Relaxed surfaces of Pd6Ge2P (P-62m)

Miller indices refer to the conventional cell with roughly a = 6.8 Å, c = 3.5 Å. A slab's termination, or an adsorbate's site, needn't be the most stable one. Unless it was free, the lattice is the bulk crystal's, which may come from another functional.

A (11-21) slab (6 Ge, 3 P and 18 Pd atoms), relaxed in RPBE with the first 9 atoms held:
27
Lattice="7.6093 0 0 -1.3912 7.481 0 0 0 20.3561" pbc="T T F"
Pd 0.838 1.009 9.604
P 2.413 2.904 9.57
Pd 5.202 6.259 10.089
Pd 4.759 3.374 10.162
Pd 2.447 5.296 10.162
Pd 3.593 0.723 10.526
Pd 0.054 3.665 10.526
Ge 6.218 1.378 10.786
Ge 0.218 6.365 10.786
P 0.691 0.831 7.235
Pd 5.41 6.509 7.266
Pd 3.03 1.378 7.739
Pd 0.801 3.231 7.739
Pd 3.553 4.275 7.78
Ge 6.124 4.255 8.133
Ge 3.063 6.799 8.133
Pd 5.979 1.567 8.222
Pd 0.447 6.165 8.222
Pd 2.333 2.807 12.077
P 3.913 4.707 12.216
Pd 0.487 0.586 12.512
Pd 6.221 5.144 12.487
Pd 3.92 7.057 12.487
Pd 5.106 2.502 12.857
Pd 1.526 5.477 12.857
Ge 3.059 0.552 13.062
Ge -0.017 3.108 13.062

A (11-21) slab with C added as an adsorbate (1 C, 6 Ge, 3 P and 18 Pd atoms), relaxed in RPBE with the first 16 atoms held:
28
Lattice="7.6093 0 0 -1.3912 7.481 0 0 0 20.3561" pbc="T T F"
Ge 3.059 0.552 6.044
Ge -0.017 3.108 6.044
Pd 5.106 2.502 6.249
Pd 1.526 5.477 6.249
Pd 0.487 0.586 6.595
Pd 6.221 5.144 6.619
Pd 3.92 7.057 6.619
P 3.913 4.707 6.891
Pd 2.333 2.807 7.029
Ge 6.218 1.378 8.32
Ge 0.218 6.365 8.32
Pd 3.593 0.723 8.58
Pd 0.054 3.665 8.58
Pd 4.759 3.374 8.945
Pd 2.447 5.296 8.945
Pd 5.202 6.259 9.017
Pd 0.825 1.004 9.574
P 2.442 2.924 9.609
Ge 6.164 4.401 10.864
Ge 3.178 6.882 10.915
Pd 5.954 1.785 11.049
Pd 0.644 6.196 11.007
Pd 3.631 4.368 11.329
Pd 3.037 1.397 11.378
Pd 0.843 3.394 11.366
C 1.142 0.417 11.703
Pd 5.541 6.664 11.757
P 0.154 1.491 12.654

A (11-21) slab with C added as an adsorbate (1 C, 6 Ge, 3 P and 18 Pd atoms), relaxed in RPBE with the first 14 atoms held:
28
Lattice="7.6093 0 0 -1.3912 7.481 0 0 0 20.3561" pbc="T T F"
P 0.691 0.831 5.985
Pd 5.41 6.509 6.016
Pd 3.03 1.378 6.489
Pd 0.801 3.231 6.489
Pd 3.553 4.275 6.53
Ge 6.124 4.255 6.883
Ge 3.063 6.799 6.883
Pd 5.979 1.567 6.972
Pd 0.447 6.165 6.972
P 2.413 2.904 8.32
Pd 0.838 1.009 8.354
Pd 5.202 6.259 8.839
Pd 4.759 3.374 8.912
Pd 2.447 5.296 8.912
Pd 0.006 3.74 9.11
Pd 3.664 0.688 9.169
Ge 6.156 1.323 9.461
Ge 0.111 6.26 9.502
Pd 2.154 2.719 10.771
P 3.701 4.671 11.05
Pd 6.033 4.985 11.223
C 6.512 1.292 11.442
Pd 0.656 0.192 11.45
Pd 3.918 7.046 11.515
Pd 1.44 5.515 11.568
Ge -0.119 3.086 11.747
Pd 4.741 2.445 11.752
Ge 3.049 0.558 11.892

A (11-21) slab with C added as an adsorbate (1 C, 6 Ge, 3 P and 18 Pd atoms), relaxed in RPBE with the first 14 atoms held:
28
Lattice="7.6093 0 0 -1.3912 7.481 0 0 0 20.3561" pbc="T T F"
P 0.691 0.831 5.985
Pd 5.41 6.509 6.016
Pd 3.03 1.378 6.489
Pd 0.801 3.231 6.489
Pd 3.553 4.275 6.53
Ge 6.124 4.255 6.883
Ge 3.063 6.799 6.883
Pd 5.979 1.567 6.972
Pd 0.447 6.165 6.972
P 2.413 2.904 8.32
Pd 0.838 1.009 8.354
Pd 5.202 6.259 8.839
Pd 4.759 3.374 8.912
Pd 2.447 5.296 8.912
Pd 3.62 0.709 9.133
Pd 0.035 3.689 9.133
Ge 6.17 1.313 9.585
Ge 0.163 6.306 9.585
C 4.22 5.077 10.246
Pd 2.178 2.621 10.824
Pd 6.144 4.998 11.21
Pd 3.79 6.954 11.21
Pd 0.375 0.451 11.313
Pd 4.961 2.357 11.676
Pd 1.411 5.308 11.676
Ge 2.942 0.412 11.768
Ge -0.133 2.968 11.768
P 3.633 4.371 11.768

A (11-21) slab (6 Ge, 3 P and 18 Pd atoms), relaxed in RPBE with the first 16 atoms held:
27
Lattice="7.6093 0 0 -1.3912 7.481 0 0 0 20.3561" pbc="T T F"
Ge 3.059 0.552 6.044
Ge -0.017 3.108 6.044
Pd 5.106 2.502 6.249
Pd 1.526 5.477 6.249
Pd 0.487 0.586 6.595
Pd 6.221 5.144 6.619
Pd 3.92 7.057 6.619
P 3.913 4.707 6.891
Pd 2.333 2.807 7.029
Ge 6.218 1.378 8.32
Ge 0.218 6.365 8.32
Pd 3.593 0.723 8.58
Pd 0.054 3.665 8.58
Pd 4.759 3.374 8.945
Pd 2.447 5.296 8.945
Pd 5.202 6.259 9.017
Pd 0.864 1.041 9.397
P 2.437 2.933 9.67
Pd 5.998 1.557 10.868
Pd 0.428 6.184 10.867
Ge 6.12 4.263 10.959
Ge 3.065 6.796 10.963
Pd 3.025 1.358 11.398
Pd 0.78 3.226 11.398
Pd 3.554 4.276 11.365
P 0.673 0.816 11.797
Pd 5.396 6.498 11.856

A (11-21) slab with CH3 added as an adsorbate (1 C, 6 Ge, 3 H, 3 P and 18 Pd atoms), relaxed in RPBE with the first 14 atoms held:
31
Lattice="7.6093 0 0 -1.3912 7.481 0 0 0 20.3561" pbc="T T F"
P 0.691 0.831 5.985
Pd 5.41 6.509 6.016
Pd 3.03 1.378 6.489
Pd 0.801 3.231 6.489
Pd 3.553 4.275 6.53
Ge 6.124 4.255 6.883
Ge 3.063 6.799 6.883
Pd 5.979 1.567 6.972
Pd 0.447 6.165 6.972
P 2.413 2.904 8.32
Pd 0.838 1.009 8.354
Pd 5.202 6.259 8.839
Pd 4.759 3.374 8.912
Pd 2.447 5.296 8.912
Pd 3.608 0.701 9.154
Pd 0.028 3.678 9.153
Ge 6.122 1.232 9.56
Ge 0.093 6.246 9.56
Pd 2.277 2.74 10.856
Pd 5.937 4.87 11.193
Pd 3.701 6.728 11.192
Pd 0.347 0.419 11.251
Pd 4.961 2.228 11.609
Pd 1.282 5.286 11.61
Ge 2.943 0.405 11.688
Ge -0.142 2.968 11.686
P 3.702 4.455 12.02
C 3.684 4.433 13.908
H 3.045 3.613 14.261
H 4.703 4.288 14.288
H 3.293 5.385 14.288

A (11-21) slab with CH3 added as an adsorbate (1 C, 6 Ge, 3 H, 3 P and 18 Pd atoms), relaxed in RPBE with the first 16 atoms held:
31
Lattice="7.6093 0 0 -1.3912 7.481 0 0 0 20.3561" pbc="T T F"
Ge 3.059 0.552 6.044
Ge -0.017 3.108 6.044
Pd 5.106 2.502 6.249
Pd 1.526 5.477 6.249
Pd 0.487 0.586 6.595
Pd 6.221 5.144 6.619
Pd 3.92 7.057 6.619
P 3.913 4.707 6.891
Pd 2.333 2.807 7.029
Ge 6.218 1.378 8.32
Ge 0.218 6.365 8.32
Pd 3.593 0.723 8.58
Pd 0.054 3.665 8.58
Pd 4.759 3.374 8.945
Pd 2.447 5.296 8.945
Pd 5.202 6.259 9.017
Pd 0.87 1.047 9.387
P 2.449 2.946 9.661
Pd 6.001 1.526 10.859
Ge 6.12 4.256 10.932
Pd 0.403 6.18 10.86
Ge 3.064 6.793 10.934
Pd 3.012 1.349 11.382
Pd 0.775 3.208 11.382
Pd 3.575 4.3 11.479
P 0.652 0.786 11.775
Pd 5.384 6.478 11.889
C 3.601 4.322 13.608
H 3.968 3.334 13.909
H 2.557 4.468 13.912
H 4.232 5.106 14.045

A (11-21) slab with CH3 added as an adsorbate (1 C, 6 Ge, 3 H, 3 P and 18 Pd atoms), relaxed in RPBE with the first 16 atoms held:
31
Lattice="7.6093 0 0 -1.3912 7.481 0 0 0 20.3561" pbc="T T F"
Ge 3.059 0.552 6.044
Ge -0.017 3.108 6.044
Pd 5.106 2.502 6.249
Pd 1.526 5.477 6.249
Pd 0.487 0.586 6.595
Pd 6.221 5.144 6.619
Pd 3.92 7.057 6.619
P 3.913 4.707 6.891
Pd 2.333 2.807 7.029
Ge 6.218 1.378 8.32
Ge 0.218 6.365 8.32
Pd 3.593 0.723 8.58
Pd 0.054 3.665 8.58
Pd 4.759 3.374 8.945
Pd 2.447 5.296 8.945
Pd 5.202 6.259 9.017
Pd 0.862 1.037 9.395
P 2.416 2.907 9.643
Pd 5.97 1.567 10.91
Pd 0.449 6.155 10.909
Ge 6.114 4.227 10.985
Ge 3.038 6.784 10.984
Pd 3.544 4.265 11.346
Pd 2.979 1.333 11.388
Pd 0.766 3.173 11.388
Pd 5.389 6.483 11.799
P 0.68 0.818 12.096
C 0.749 0.902 13.993
H 1.373 1.745 14.311
H 7.341 1.033 14.384
H -0.217 7.447 14.377

A (11-21) slab (6 Ge, 3 P and 18 Pd atoms), relaxed in RPBE with the first 14 atoms held:
27
Lattice="7.6093 0 0 -1.3912 7.481 0 0 0 20.3561" pbc="T T F"
P 0.691 0.831 5.985
Pd 5.41 6.509 6.016
Pd 3.03 1.378 6.489
Pd 0.801 3.231 6.489
Pd 3.553 4.275 6.53
Ge 6.124 4.255 6.883
Ge 3.063 6.799 6.883
Pd 5.979 1.567 6.972
Pd 0.447 6.165 6.972
P 2.413 2.904 8.32
Pd 0.838 1.009 8.354
Pd 5.202 6.259 8.839
Pd 4.759 3.374 8.912
Pd 2.447 5.296 8.912
Pd 3.635 0.707 9.144
Pd 0.03 3.704 9.144
Ge 6.168 1.28 9.584
Ge 0.131 6.298 9.584
Pd 2.26 2.719 10.772
P 3.84 4.62 10.981
Pd 6.147 5.054 11.227
Pd 3.845 6.967 11.227
Pd 0.425 0.511 11.279
Pd 5.024 2.427 11.601
Pd 1.468 5.383 11.601
Ge 3.006 0.479 11.735
Ge -0.078 3.043 11.735
